Relaxed structures from a DFT study of an O vacancy near the interface of SiO2 on 4H-SiC(11-20)

They can include metastable forms and reference structures, such as a clean host or a free molecule. Learned potentials proposed many of the starting structures, and made any amorphous part.

A periodic cell (C80H4O56Si106, charge -1, net moment 1 μB), relaxed in r2SCAN:
246
Lattice="10.6618 0 0 0 10.0772 0 0.455 0.5969 26.1351" pbc="T T T"
Si 2.794 0.158 0.624
C 2.807 2.078 0.59
Si 6.391 2.756 0.575
C 8.18 2.033 0.652
Si 4.57 5.196 0.71
Si 9.854 5.326 0.718
C 4.559 7.091 0.668
C 10.043 7.196 0.74
Si 6.358 7.662 0.706
C 6.413 9.54 0.663
Si 8.131 0.191 0.775
Si 1.001 2.619 0.776
C 0.892 4.518 0.758
C 6.328 4.634 0.776
C 1.079 9.499 0.765
Si 1.167 7.653 0.882
Si 0.127 0.159 2.237
Si 5.446 0.185 2.156
C 5.47 2.061 2.188
Si 3.714 2.671 2.164
Si 9.022 2.698 2.168
C 3.67 4.555 2.229
C 9.011 4.603 2.245
Si 3.717 7.715 2.248
Si 9.049 7.746 2.246
C 3.672 9.62 2.198
C 0.133 2.042 2.288
Si 1.892 5.155 2.268
Si 7.234 5.217 2.271
C 7.273 7.108 2.257
C 9.031 9.619 2.268
C 1.979 7.026 2.37
Si 2.805 0.168 3.746
C 2.807 2.059 3.741
C 8.133 2.078 3.749
Si 6.349 2.68 3.73
C 6.353 9.622 3.731
Si 8.128 0.186 3.769
Si 1.026 2.672 3.796
C 1.013 4.553 3.812
C 6.343 4.569 3.794
Si 4.572 5.196 3.765
Si 9.903 5.199 3.782
C 4.609 7.099 3.778
C 9.922 7.096 3.794
Si 1.037 7.71 3.821
Si 6.379 7.735 3.77
C 1.035 9.6 3.777
Si 0.136 0.162 5.31
Si 5.467 0.171 5.28
C 0.131 2.053 5.333
C 5.469 2.061 5.302
Si 3.693 2.68 5.283
Si 9.014 2.686 5.295
C 3.687 4.571 5.314
C 9.016 4.574 5.324
Si 1.912 5.197 5.327
Si 7.238 5.201 5.315
C 7.252 7.101 5.32
Si 3.701 7.721 5.305
Si 9.025 7.724 5.315
C 3.692 9.61 5.297
C 9.017 9.615 5.314
C 1.925 7.093 5.352
Si 2.802 0.165 6.834
Si 8.13 0.168 6.843
C 2.8 2.06 6.835
C 8.129 2.062 6.849
Si 6.351 2.683 6.84
Si 4.58 5.202 6.845
C 4.587 7.098 6.847
Si 6.361 7.725 6.842
C 6.353 9.614 6.837
Si 1.021 2.681 6.86
C 1.024 4.57 6.871
C 6.354 4.573 6.861
Si 9.91 5.204 6.85
C 9.916 7.1 6.859
Si 1.031 7.722 6.866
C 1.024 9.611 6.858
C 5.462 2.062 8.393
C 10.791 2.062 8.411
Si 3.684 2.682 8.371
Si 9.014 2.687 8.385
C 3.692 4.572 8.392
C 9.023 4.575 8.392
Si 1.917 5.203 8.399
Si 7.247 5.205 8.388
C 1.922 7.1 8.404
C 7.252 7.101 8.386
Si 3.698 7.722 8.375
Si 9.027 7.726 8.387
C 3.687 9.611 8.382
C 9.017 9.615 8.389
Si 5.464 10.244 8.374
Si 10.794 10.245 8.391
C 2.79 2.057 9.909
C 8.122 2.064 9.93
Si 1.016 2.687 9.95
Si 6.346 2.685 9.934
C 1.031 4.575 9.947
C 6.362 4.574 9.935
Si 4.586 5.201 9.924
Si 9.918 5.207 9.92
C 4.593 7.096 9.906
C 9.925 7.102 9.926
Si 1.035 7.727 9.933
Si 6.368 7.726 9.914
C 1.016 9.619 9.938
C 6.348 9.616 9.923
Si 2.794 10.24 9.917
Si 8.126 10.245 9.92
Si 3.67 2.679 11.437
C 7.282 7.104 11.447
Si 3.707 7.712 11.432
C 5.446 2.066 11.485
C 10.775 2.08 11.518
Si 9.004 2.69 11.463
C 3.698 4.561 11.467
C 9.036 4.579 11.459
Si 1.931 5.209 11.479
Si 7.258 5.206 11.463
C 1.931 7.103 11.467
Si 9.053 7.734 11.461
C 3.68 9.602 11.462
C 9.009 9.621 11.461
Si 5.445 10.251 11.456
Si 10.785 10.257 11.478
C 2.738 2.035 12.922
C 4.65 7.036 12.909
C 8.085 2.048 12.998
Si 6.331 2.689 13.04
C 6.38 4.572 13.024
Si 4.599 5.159 13.01
Si 9.952 5.232 12.972
C 9.956 7.114 13.009
Si 1.076 7.743 13.017
Si 6.386 7.739 12.956
C 1 9.62 13.018
C 6.307 9.63 12.993
Si 2.767 10.232 12.994
Si 8.086 10.227 12.991
Si 1.019 2.725 13.067
C 1.083 4.622 13.056
Si 3.568 2.596 14.446
Si 8.973 2.733 14.442
Si 3.86 7.681 14.407
C 9.038 4.613 14.482
Si 7.287 5.302 14.501
C 2.077 7.207 14.543
C 7.264 7.162 14.504
Si 9.023 7.704 14.531
C 3.722 9.523 14.488
C 8.989 9.559 14.475
Si 10.699 10.218 14.519
C 5.356 2.041 14.57
C 10.718 2.038 14.592
C 3.727 4.499 14.601
Si 1.993 5.326 14.607
Si 5.449 10.224 14.582
H 8.498 9.935 15.38
H 2.872 2.082 15.641
O 4.764 7.267 15.745
O 0.961 5.055 15.835
O 3.062 9.479 15.816
O 6.202 9.473 15.84
O 5.473 2.691 15.887
O 6.438 5.007 15.867
Si 10.015 5.315 15.92
O 9.703 6.926 15.859
O 0.562 9.469 15.873
O 8.441 2.344 15.962
O 0.329 2.433 16.002
Si 4.991 4.283 16.003
Si 6.302 7.826 15.975
Si 1.785 8.407 15.972
Si 9.67 2.807 16.945
O 9.593 4.428 17.223
O 4.365 4.613 17.441
O 6.964 7.503 17.423
O 1.656 7.608 17.359
O 9.652 2.063 18.34
Si 7.186 8.13 18.916
Si 4.542 4.325 19.016
Si 1.726 7.84 18.958
O 8.612 8.913 18.984
O 3.295 8.127 19.209
O 5.871 9.044 19.161
O 0.626 8.973 19.327
O 3.929 2.899 19.363
O 6.107 4.329 19.391
O 3.803 10.512 19.636
Si 9.31 2.148 19.917
O 3.759 5.428 19.87
O 1.401 6.533 19.865
Si 4.421 9.068 19.871
Si 9.842 9.255 20.011
O 7.246 7.049 20.102
O 7.757 2.469 20.162
Si 3.3 1.775 20.309
O 1.7 1.96 20.302
O 9.691 0.705 20.481
O 10.181 3.264 20.684
Si 6.86 3.697 20.683
Si 2.476 5.744 20.802
Si 0.98 3.003 21.316
O 1.784 4.407 21.359
O 7.729 4.859 21.369
O 9.772 8.455 21.396
O 4.576 8.688 21.428
Si 7.2 6.367 21.57
O 5.795 3.238 21.779
O 3.711 1.794 21.866
O 3.03 6.631 22.041
O 5.671 6.408 22.11
Si 4.421 7.397 22.396
Si 5.007 2.207 22.73
O 8.168 7.019 22.669
O 0.94 2.349 22.794
Si 9.012 8.38 22.821
O 5.912 0.927 23.031
O 7.969 9.557 23.138
O 4.435 7.901 23.921
Si 7.211 0.65 23.972
O 8.158 1.955 23.965
O 10.15 8.295 23.968
O 4.561 2.926 24.087
O 9.956 3.758 24.142
Si 0.781 3.145 24.2
H 6.956 5.6 24.16
O 2.193 3.996 24.341
Si 8.541 3.254 24.921
Si 3.61 3.673 25.142
Si 7.663 5.872 25.403
Si 3.976 8.355 25.396
Si 10.281 8.963 25.43
O 6.474 10.476 25.425
O 4.262 5.117 25.54
O 0.958 9.931 25.542
O 3.863 9.994 25.48
O 0.761 2.415 25.649
O 9.296 5.693 25.598
O 7.541 7.563 25.551
O 9.133 10.088 25.572
O 2.486 7.735 25.705
H 1.888 5.502 26.027

A periodic cell (C80H4O56Si106, charge +2), relaxed in HSE06:
246
Lattice="10.6618 0 0 0 10.0772 0 0.455 0.5969 26.1351" pbc="T T T"
Si 2.792 0.114 0.635
C 2.748 2.044 0.551
C 8.16 2.055 0.646
Si 0.964 2.636 0.748
C 0.886 4.513 0.74
C 6.329 4.582 0.718
Si 4.54 5.188 0.73
Si 9.862 5.328 0.747
C 4.544 7.067 0.667
C 10.031 7.19 0.729
Si 6.317 7.663 0.695
C 6.396 9.557 0.65
Si 8.113 0.119 0.842
C 1.068 9.492 0.766
Si 6.517 2.804 0.945
Si 1.166 7.64 0.894
Si 5.438 0.128 2.183
C 0.115 2.025 2.246
C 5.441 2.03 2.163
Si 3.647 2.664 2.17
C 3.662 4.536 2.23
C 7.252 7.104 2.224
C 3.667 9.608 2.204
Si 0.134 0.131 2.257
Si 9.05 2.723 2.267
C 9.013 4.607 2.266
Si 1.882 5.146 2.282
Si 7.246 5.225 2.304
Si 3.707 7.696 2.262
Si 9.048 7.729 2.258
C 9.03 9.611 2.297
C 1.971 7.012 2.372
C 2.794 2.042 3.726
C 6.346 9.608 3.73
Si 2.797 0.148 3.767
Si 8.121 0.164 3.809
C 8.117 2.065 3.752
Si 1.017 2.664 3.803
Si 6.347 2.683 3.802
C 1.006 4.541 3.806
C 6.333 4.562 3.783
Si 4.554 5.189 3.789
Si 9.906 5.203 3.822
C 4.6 7.085 3.775
C 9.912 7.092 3.791
Si 1.031 7.699 3.839
Si 6.364 7.717 3.786
C 1.029 9.59 3.777
Si 5.452 0.149 5.301
Si 0.129 0.15 5.329
C 0.121 2.042 5.314
C 5.448 2.045 5.292
Si 3.672 2.674 5.298
Si 9.012 2.682 5.329
C 3.678 4.559 5.31
C 9.008 4.566 5.325
Si 1.904 5.189 5.345
Si 7.234 5.199 5.339
C 1.915 7.082 5.348
C 7.246 7.092 5.308
Si 3.69 7.709 5.323
Si 9.018 7.716 5.335
C 3.682 9.599 5.294
C 9.01 9.607 5.319
C 2.787 2.049 6.823
C 8.116 2.053 6.841
C 4.579 7.088 6.839
C 6.345 9.605 6.829
Si 2.791 10.232 6.848
Si 8.12 0.159 6.863
Si 1.012 2.674 6.869
Si 6.343 2.678 6.858
C 1.014 4.561 6.863
C 6.344 4.564 6.851
Si 4.57 5.196 6.861
Si 9.904 5.199 6.871
C 9.909 7.092 6.853
Si 1.023 7.714 6.88
Si 6.351 7.716 6.855
C 1.016 9.602 6.851
C 5.45 2.053 8.377
C 10.78 2.055 8.396
Si 3.673 2.677 8.377
Si 9.007 2.681 8.395
C 3.683 4.564 8.383
C 9.014 4.568 8.385
Si 1.909 5.198 8.409
Si 7.24 5.2 8.398
C 1.915 7.092 8.396
C 7.245 7.093 8.374
Si 3.688 7.715 8.383
Si 9.019 7.719 8.396
C 3.679 9.603 8.372
C 9.009 9.607 8.382
Si 5.452 10.236 8.383
Si 10.784 10.239 8.399
C 2.78 2.05 9.893
C 8.111 2.057 9.915
Si 6.337 2.681 9.934
C 1.023 4.569 9.936
C 6.353 4.569 9.924
Si 4.579 5.197 9.929
Si 9.912 5.203 9.924
C 4.587 7.09 9.895
C 9.918 7.096 9.915
Si 1.027 7.722 9.936
Si 6.36 7.72 9.917
C 1.008 9.614 9.926
C 6.34 9.61 9.909
Si 2.784 10.235 9.919
Si 8.116 10.24 9.922
Si 1.007 2.682 9.951
Si 3.661 2.676 11.431
C 9.028 4.574 11.446
C 7.276 7.1 11.434
Si 3.699 7.708 11.43
C 3.672 9.598 11.445
C 9.002 9.617 11.445
Si 5.435 10.248 11.449
C 5.435 2.062 11.465
C 10.766 2.076 11.5
Si 8.996 2.687 11.455
C 3.69 4.558 11.455
Si 1.925 5.206 11.478
Si 7.252 5.204 11.462
C 1.926 7.099 11.454
Si 9.046 7.731 11.458
Si 10.776 10.254 11.473
C 2.727 2.034 12.902
C 4.646 7.033 12.893
Si 6.379 7.738 12.948
C 8.073 2.044 12.971
Si 6.322 2.686 13.025
C 1.077 4.621 13.044
C 6.372 4.569 13.01
Si 4.592 5.157 13.005
Si 9.947 5.231 12.962
C 9.952 7.112 12.993
Si 1.071 7.743 13.009
C 0.995 9.618 12.999
C 6.299 9.628 12.973
Si 2.76 10.232 12.981
Si 8.077 10.224 12.978
Si 1.01 2.723 13.056
Si 3.561 2.596 14.427
Si 8.967 2.734 14.411
Si 3.859 7.686 14.393
C 5.349 2.046 14.549
C 9.031 4.613 14.462
Si 7.281 5.305 14.489
C 2.075 7.211 14.529
C 7.258 7.165 14.493
Si 9.018 7.702 14.518
C 3.712 9.528 14.471
C 8.981 9.557 14.455
Si 10.688 10.219 14.499
C 10.709 2.039 14.574
C 3.719 4.499 14.589
Si 1.988 5.33 14.597
Si 5.439 10.229 14.56
H 8.488 9.937 15.357
H 2.866 2.081 15.623
O 4.762 7.281 15.73
O 5.476 2.69 15.844
O 0.954 5.063 15.821
O 9.695 6.923 15.839
O 0.554 9.47 15.849
O 3.055 9.496 15.776
O 6.198 9.485 15.812
O 8.426 2.345 15.922
O 6.428 5.014 15.851
Si 10.01 5.316 15.9
Si 1.786 8.426 15.946
O 0.311 2.441 15.96
Si 4.994 4.274 15.981
Si 6.295 7.844 15.959
Si 9.652 2.812 16.897
O 9.586 4.424 17.199
O 4.393 4.571 17.443
O 6.948 7.557 17.426
O 1.697 7.66 17.355
O 9.607 2.05 18.286
Si 1.757 7.866 18.945
Si 7.184 8.217 18.892
Si 4.62 4.296 19.002
O 8.629 8.966 18.971
O 5.87 9.139 19.151
O 3.342 8.061 19.253
O 0.664 9.005 19.337
O 4.329 2.761 19.359
O 6.156 4.529 19.436
O 3.668 10.447 19.735
O 1.398 6.563 19.848
Si 9.303 2.175 19.852
O 3.646 5.214 19.882
Si 4.433 9.066 19.877
Si 9.869 9.303 19.974
O 7.233 7.187 20.134
O 1.904 2.233 20.198
O 7.777 2.565 20.176
Si 3.457 1.821 20.301
O 9.714 0.754 20.46
O 10.22 3.291 20.575
Si 6.936 3.839 20.672
Si 2.45 5.774 20.789
Si 1.017 3.114 21.189
O 7.839 4.984 21.354
O 9.79 8.517 21.384
O 4.663 8.7 21.439
O 1.65 4.56 21.506
Si 7.231 6.46 21.56
O 5.901 3.428 21.838
O 3.862 1.869 21.879
O 3.08 6.654 21.998
O 5.72 6.413 22.16
Si 4.462 7.404 22.372
Si 5.151 2.33 22.713
O 0.996 2.369 22.665
O 8.137 7.134 22.719
Si 9.061 8.44 22.8
O 6.16 1.135 23.039
O 8.111 9.673 23.219
O 4.433 7.882 23.922
Si 7.37 0.764 24.021
Si 0.915 3.276 23.964
O 10.083 3.926 24
O 10.18 8.307 23.975
O 8.401 2.051 24.14
O 4.715 2.929 24.162
H 7.267 5.294 24.163
O 2.298 3.974 24.33
Si 9.384 2.895 25.087
Si 3.685 3.64 25.148
Si 7.713 5.929 25.398
Si 3.958 8.332 25.375
Si 10.313 8.971 25.422
O 6.555 0.606 25.47
O 0.492 2.547 25.503
O 7.494 7.547 25.523
O 3.893 9.971 25.502
O 4.289 5.088 25.561
O 0.953 9.981 25.558
O 9.159 10.108 25.62
O 9.278 5.554 25.665
O 2.464 7.739 25.703
H 1.879 5.509 26.012

A periodic cell (C80H4O56Si106, charge +1, net moment 1 μB), relaxed in HSE06:
246
Lattice="10.6618 0 0 0 10.0772 0 0.455 0.5969 26.1351" pbc="T T T"
Si 2.78 0.107 0.643
C 2.744 2.034 0.563
C 8.157 2.044 0.665
Si 6.366 2.721 0.719
Si 4.556 5.174 0.736
C 4.536 7.061 0.675
C 10.023 7.175 0.743
Si 6.316 7.652 0.716
C 6.386 9.541 0.66
Si 8.101 0.125 0.842
Si 0.959 2.623 0.768
C 0.875 4.5 0.753
C 6.33 4.594 0.762
Si 9.845 5.31 0.759
C 1.055 9.479 0.773
Si 1.155 7.628 0.903
Si 5.422 0.143 2.184
C 5.441 2.031 2.202
Si 3.661 2.645 2.181
Si 9.013 2.703 2.242
C 3.654 4.525 2.235
C 7.249 7.091 2.245
C 3.654 9.594 2.21
Si 0.119 0.127 2.262
C 0.103 2.018 2.263
C 9 4.592 2.274
Si 1.877 5.132 2.287
Si 7.223 5.2 2.296
Si 3.699 7.686 2.265
Si 9.033 7.72 2.266
C 9.017 9.6 2.3
C 1.962 7 2.38
C 2.783 2.032 3.738
C 6.334 9.598 3.735
Si 2.786 0.14 3.768
Si 8.107 0.16 3.807
C 8.106 2.055 3.758
Si 1.007 2.651 3.804
Si 6.325 2.664 3.772
C 0.996 4.53 3.814
C 6.324 4.549 3.796
Si 4.551 5.175 3.787
Si 9.892 5.186 3.817
C 4.592 7.074 3.782
C 9.904 7.079 3.8
Si 1.021 7.687 3.841
Si 6.358 7.709 3.787
C 1.018 9.578 3.784
Si 0.117 0.14 5.328
Si 5.445 0.146 5.299
C 0.11 2.032 5.323
C 5.444 2.038 5.304
Si 3.669 2.661 5.298
Si 8.997 2.668 5.32
C 3.669 4.549 5.316
C 8.998 4.554 5.332
Si 1.896 5.177 5.344
Si 7.222 5.184 5.334
C 7.236 7.081 5.317
Si 3.683 7.699 5.321
Si 9.008 7.705 5.334
C 3.673 9.588 5.3
C 8.999 9.595 5.324
C 1.908 7.071 5.354
C 2.778 2.039 6.83
C 8.108 2.042 6.847
C 4.571 7.078 6.844
C 6.335 9.595 6.834
Si 2.782 10.222 6.846
Si 1.002 2.663 6.868
Si 6.332 2.665 6.855
C 1.006 4.55 6.869
C 6.336 4.553 6.859
Si 4.563 5.184 6.858
Si 9.894 5.187 6.868
C 9.901 7.081 6.858
Si 1.014 7.703 6.879
Si 6.343 7.705 6.853
C 1.006 9.591 6.856
Si 8.111 10.226 6.86
C 5.442 2.043 8.386
C 10.772 2.044 8.402
Si 3.665 2.665 8.376
Si 8.997 2.67 8.392
C 3.675 4.553 8.388
C 9.005 4.557 8.39
Si 1.901 5.186 8.407
Si 7.231 5.188 8.396
C 1.906 7.081 8.4
C 7.237 7.083 8.38
Si 3.681 7.704 8.381
Si 9.011 7.708 8.395
C 3.67 9.592 8.377
C 9 9.597 8.386
Si 5.444 10.226 8.381
Si 10.775 10.228 8.398
C 2.771 2.04 9.898
C 8.103 2.047 9.92
Si 6.328 2.669 9.934
C 1.015 4.558 9.94
C 6.345 4.558 9.928
Si 4.571 5.186 9.927
Si 9.903 5.191 9.923
C 4.579 7.079 9.898
C 9.911 7.085 9.919
Si 1.019 7.711 9.935
Si 6.352 7.71 9.916
C 1 9.603 9.93
C 6.332 9.599 9.913
Si 2.776 10.225 9.918
Si 8.108 10.229 9.921
Si 0.999 2.671 9.95
Si 3.653 2.665 11.431
C 9.021 4.564 11.449
C 7.269 7.089 11.437
Si 3.692 7.697 11.428
C 3.665 9.587 11.449
C 8.994 9.606 11.449
Si 5.427 10.237 11.449
C 5.427 2.051 11.471
C 10.757 2.065 11.505
Si 8.987 2.676 11.456
C 3.683 4.547 11.458
Si 1.917 5.195 11.476
Si 7.244 5.192 11.461
C 1.918 7.088 11.457
Si 9.039 7.72 11.457
Si 10.768 10.243 11.472
C 2.718 2.022 12.906
C 4.639 7.022 12.895
Si 6.372 7.728 12.947
C 8.066 2.033 12.978
Si 6.314 2.675 13.026
C 1.069 4.61 13.046
C 6.365 4.558 13.012
Si 4.585 5.146 13.003
Si 9.939 5.22 12.962
C 9.945 7.101 12.995
Si 1.064 7.732 13.008
C 0.987 9.607 13.002
C 6.292 9.617 12.976
Si 2.752 10.22 12.982
Si 8.07 10.214 12.979
Si 1.002 2.712 13.057
Si 3.553 2.585 14.428
Si 8.959 2.723 14.417
Si 3.852 7.675 14.393
C 9.023 4.602 14.465
Si 7.273 5.294 14.488
C 2.068 7.2 14.529
C 7.251 7.154 14.494
Si 9.011 7.691 14.517
C 3.704 9.517 14.473
C 8.974 9.546 14.457
Si 10.681 10.208 14.5
C 5.342 2.035 14.552
C 10.702 2.028 14.579
C 3.712 4.489 14.589
Si 1.981 5.319 14.595
Si 5.432 10.218 14.561
H 8.481 9.925 15.36
H 2.862 2.075 15.628
O 4.755 7.271 15.731
O 5.471 2.681 15.847
O 0.948 5.053 15.82
O 9.688 6.913 15.841
O 3.047 9.484 15.778
O 6.191 9.473 15.815
O 8.423 2.335 15.932
O 6.421 5.004 15.851
Si 10.003 5.306 15.9
Si 1.779 8.414 15.946
O 0.547 9.458 15.851
O 0.306 2.43 15.966
Si 4.986 4.265 15.98
Si 6.289 7.832 15.96
Si 9.649 2.804 16.906
O 9.582 4.417 17.201
O 4.382 4.567 17.438
O 6.946 7.541 17.423
O 1.687 7.641 17.351
O 9.611 2.051 18.299
Si 1.751 7.839 18.943
Si 7.181 8.186 18.899
Si 4.61 4.279 18.997
O 8.624 8.936 18.981
O 3.336 8.032 19.245
O 5.866 9.107 19.155
O 4.266 2.754 19.336
O 0.657 8.975 19.338
O 6.155 4.472 19.411
O 3.663 10.425 19.668
O 1.396 6.529 19.837
Si 9.306 2.157 19.87
O 3.67 5.227 19.88
Si 4.421 9.045 19.868
Si 9.866 9.273 19.986
O 7.226 7.143 20.126
O 1.873 2.173 20.215
O 7.777 2.535 20.185
Si 3.433 1.78 20.28
O 9.716 0.728 20.456
O 10.218 3.266 20.606
Si 6.916 3.801 20.672
Si 2.457 5.755 20.786
Si 1.019 3.081 21.217
O 7.806 4.951 21.359
O 9.794 8.49 21.393
O 4.633 8.697 21.435
O 1.676 4.525 21.484
Si 7.215 6.435 21.567
O 3.864 1.786 21.843
O 5.855 3.389 21.807
O 3.064 6.649 21.993
O 5.701 6.415 22.153
Si 4.443 7.404 22.38
Si 5.125 2.288 22.703
O 1.007 2.361 22.696
O 8.136 7.107 22.707
Si 9.054 8.417 22.811
O 6.155 1.118 23.04
O 8.097 9.649 23.195
O 4.411 7.883 23.923
Si 7.36 0.729 24.03
Si 0.904 3.254 24.012
O 10.065 3.885 24.028
O 10.17 8.289 23.984
O 8.401 2.005 24.139
O 4.628 2.904 24.107
H 7.249 5.291 24.197
O 2.276 3.982 24.359
Si 9.354 2.856 25.115
Si 3.681 3.628 25.161
Si 7.688 5.917 25.444
Si 3.951 8.325 25.391
Si 10.295 8.95 25.439
O 6.535 10.582 25.448
O 0.5 2.519 25.528
O 7.493 7.547 25.536
O 3.872 9.963 25.505
O 4.292 5.076 25.562
O 0.936 9.962 25.567
O 9.137 10.078 25.626
O 9.268 5.558 25.668
O 2.456 7.728 25.712
H 1.87 5.495 26.026

A periodic cell (C80H4O56Si106), relaxed in HSE06:
246
Lattice="10.6618 0 0 0 10.0772 0 0.455 0.5969 26.1351" pbc="T T T"
Si 2.803 0.142 0.634
C 2.816 2.066 0.593
C 8.106 2.102 0.588
C 6.429 9.493 0.614
Si 8.123 0.202 0.739
Si 4.579 5.172 0.73
C 4.559 7.058 0.661
Si 6.363 7.577 0.65
Si 1.014 2.629 0.78
Si 6.337 2.708 0.799
C 0.944 4.525 0.802
C 6.339 4.569 0.834
Si 9.937 5.349 0.812
C 10.053 7.22 0.751
C 1.083 9.507 0.76
Si 1.178 7.663 0.904
Si 5.456 0.121 2.165
Si 0.13 0.16 2.235
Si 3.694 2.653 2.192
Si 9.023 2.717 2.167
C 3.691 4.537 2.25
C 7.277 7.093 2.228
Si 9.05 7.76 2.245
C 3.678 9.601 2.201
C 9.02 9.645 2.246
C 0.121 2.044 2.275
C 5.454 2.011 2.264
C 9.034 4.61 2.283
Si 1.921 5.151 2.304
Si 7.257 5.212 2.313
Si 3.728 7.697 2.252
C 1.991 7.021 2.382
C 2.795 2.046 3.746
C 8.134 2.076 3.739
C 6.362 9.601 3.731
Si 2.806 0.154 3.753
Si 8.131 0.183 3.77
Si 1.016 2.668 3.803
Si 6.351 2.667 3.787
C 1.022 4.55 3.829
C 6.355 4.557 3.817
Si 4.585 5.186 3.787
Si 9.917 5.203 3.817
C 4.618 7.086 3.778
C 9.923 7.103 3.791
Si 1.042 7.708 3.831
Si 6.385 7.717 3.767
C 1.033 9.598 3.77
Si 0.137 0.157 5.312
Si 5.467 0.154 5.286
C 0.13 2.047 5.331
C 5.464 2.047 5.318
Si 3.688 2.672 5.294
Si 9.019 2.682 5.301
C 3.693 4.562 5.321
C 9.023 4.569 5.337
Si 1.92 5.192 5.345
Si 7.248 5.196 5.338
C 7.26 7.092 5.312
Si 3.705 7.712 5.309
Si 9.029 7.723 5.32
C 3.693 9.601 5.295
C 9.018 9.613 5.306
C 1.929 7.088 5.353
Si 2.802 0.157 6.836
Si 8.131 0.163 6.842
C 2.797 2.052 6.834
C 8.128 2.056 6.842
C 4.591 7.09 6.842
Si 6.365 7.717 6.842
C 6.355 9.606 6.831
Si 1.021 2.676 6.865
Si 6.351 2.676 6.855
C 1.028 4.565 6.875
C 6.358 4.565 6.867
Si 4.584 5.196 6.855
Si 9.916 5.201 6.864
C 9.92 7.096 6.855
Si 1.034 7.718 6.871
C 1.025 9.606 6.851
C 5.46 2.054 8.391
C 10.79 2.057 8.405
Si 3.684 2.676 8.373
Si 9.015 2.682 8.385
C 3.694 4.565 8.389
C 9.025 4.57 8.392
Si 1.92 5.199 8.404
Si 7.25 5.2 8.395
C 1.925 7.094 8.399
C 7.256 7.095 8.378
Si 3.7 7.716 8.373
Si 9.029 7.721 8.386
C 3.688 9.604 8.374
C 9.018 9.61 8.379
Si 5.463 10.237 8.373
Si 10.794 10.241 8.388
C 2.789 2.051 9.9
C 8.121 2.058 9.921
Si 1.015 2.682 9.948
Si 6.346 2.68 9.933
C 1.032 4.57 9.941
C 6.363 4.569 9.931
Si 4.588 5.197 9.923
Si 9.921 5.202 9.919
C 4.596 7.09 9.896
C 9.927 7.097 9.917
Si 1.036 7.723 9.929
Si 6.37 7.721 9.91
C 1.016 9.615 9.928
C 6.349 9.61 9.912
Si 2.793 10.236 9.912
Si 8.125 10.241 9.913
Si 3.669 2.675 11.429
C 9.037 4.574 11.45
C 7.284 7.099 11.436
Si 3.708 7.708 11.423
C 3.68 9.598 11.449
C 9.009 9.617 11.447
Si 5.444 10.247 11.446
C 5.445 2.061 11.474
C 10.773 2.075 11.508
Si 9.004 2.686 11.456
C 3.699 4.557 11.457
Si 1.933 5.205 11.473
Si 7.26 5.202 11.459
C 1.934 7.099 11.456
Si 9.054 7.73 11.452
Si 10.784 10.253 11.467
C 2.734 2.031 12.906
C 4.653 7.032 12.892
Si 6.386 7.737 12.944
C 8.084 2.044 12.986
Si 6.33 2.683 13.028
C 1.083 4.619 13.044
C 6.38 4.567 13.012
Si 4.6 5.155 12.999
Si 9.953 5.228 12.96
C 9.958 7.11 12.993
Si 1.077 7.741 13.005
C 1 9.617 13
C 6.306 9.627 12.977
Si 2.767 10.229 12.981
Si 8.084 10.224 12.976
Si 1.017 2.72 13.057
Si 3.569 2.594 14.426
Si 8.976 2.731 14.429
Si 3.861 7.682 14.388
C 9.037 4.611 14.466
Si 7.287 5.301 14.486
C 2.079 7.207 14.526
C 7.263 7.161 14.492
Si 9.023 7.7 14.514
C 3.715 9.524 14.477
C 8.988 9.556 14.455
Si 10.696 10.218 14.498
C 5.357 2.042 14.556
C 10.72 2.039 14.585
C 3.726 4.497 14.583
Si 1.995 5.327 14.589
Si 5.445 10.222 14.564
H 8.495 9.932 15.358
H 2.877 2.083 15.625
O 4.761 7.27 15.723
O 6.434 5.008 15.847
O 0.962 5.061 15.815
O 9.701 6.924 15.837
O 0.561 9.468 15.847
O 3.058 9.481 15.784
O 6.201 9.471 15.816
O 5.476 2.691 15.852
Si 10.018 5.318 15.897
Si 1.784 8.413 15.949
O 8.451 2.345 15.951
O 0.329 2.437 15.974
Si 4.993 4.278 15.98
Si 6.295 7.827 15.959
Si 9.68 2.817 16.926
O 9.602 4.434 17.201
O 1.654 7.634 17.346
O 4.375 4.597 17.423
O 6.932 7.51 17.421
O 9.668 2.092 18.332
Si 1.695 7.82 18.945
Si 7.141 8.141 18.91
Si 4.542 4.3 18.992
O 8.573 8.905 18.985
O 5.822 9.053 19.146
O 3.265 8.066 19.241
O 4.014 2.83 19.309
O 0.589 8.939 19.34
O 6.095 4.378 19.407
O 3.697 10.459 19.619
O 1.359 6.5 19.829
Si 9.305 2.154 19.9
O 3.695 5.342 19.858
Si 4.377 9.045 19.861
Si 9.805 9.244 20.003
O 7.761 2.515 20.146
O 7.187 7.089 20.127
Si 3.3 1.768 20.257
O 1.714 2.031 20.266
O 9.664 0.7 20.452
O 10.167 3.241 20.717
Si 6.865 3.737 20.677
Si 2.435 5.736 20.778
Si 0.98 3.017 21.314
O 1.728 4.44 21.407
O 7.716 4.905 21.388
O 9.71 8.458 21.401
O 4.571 8.683 21.422
Si 7.153 6.401 21.585
O 3.723 1.792 21.811
O 5.815 3.254 21.782
O 2.999 6.643 21.999
O 5.633 6.393 22.147
Si 4.383 7.396 22.382
Si 4.996 2.217 22.686
O 8.064 7.086 22.727
O 0.985 2.347 22.795
Si 8.977 8.415 22.833
O 5.898 0.941 23.019
O 8.035 9.681 23.16
O 4.384 7.89 23.912
Si 7.195 0.732 23.96
O 7.986 2.157 23.996
O 4.522 2.915 24.049
O 10.12 8.296 23.978
O 10 3.792 24.062
Si 0.822 3.162 24.18
O 2.204 4.027 24.367
Si 8.606 3.412 24.841
Si 3.619 3.663 25.139
Si 3.962 8.336 25.393
Si 10.304 8.983 25.422
O 6.496 10.483 25.41
O 4.319 5.078 25.549
Si 7.8 5.667 25.489
O 7.469 7.326 25.489
O 3.879 9.973 25.501
O 9.167 10.134 25.544
O 0.736 2.47 25.646
O 0.975 9.948 25.552
H 6.066 2.92 25.716
O 9.422 5.626 25.696
O 2.474 7.735 25.722
H 1.921 5.522 26.066
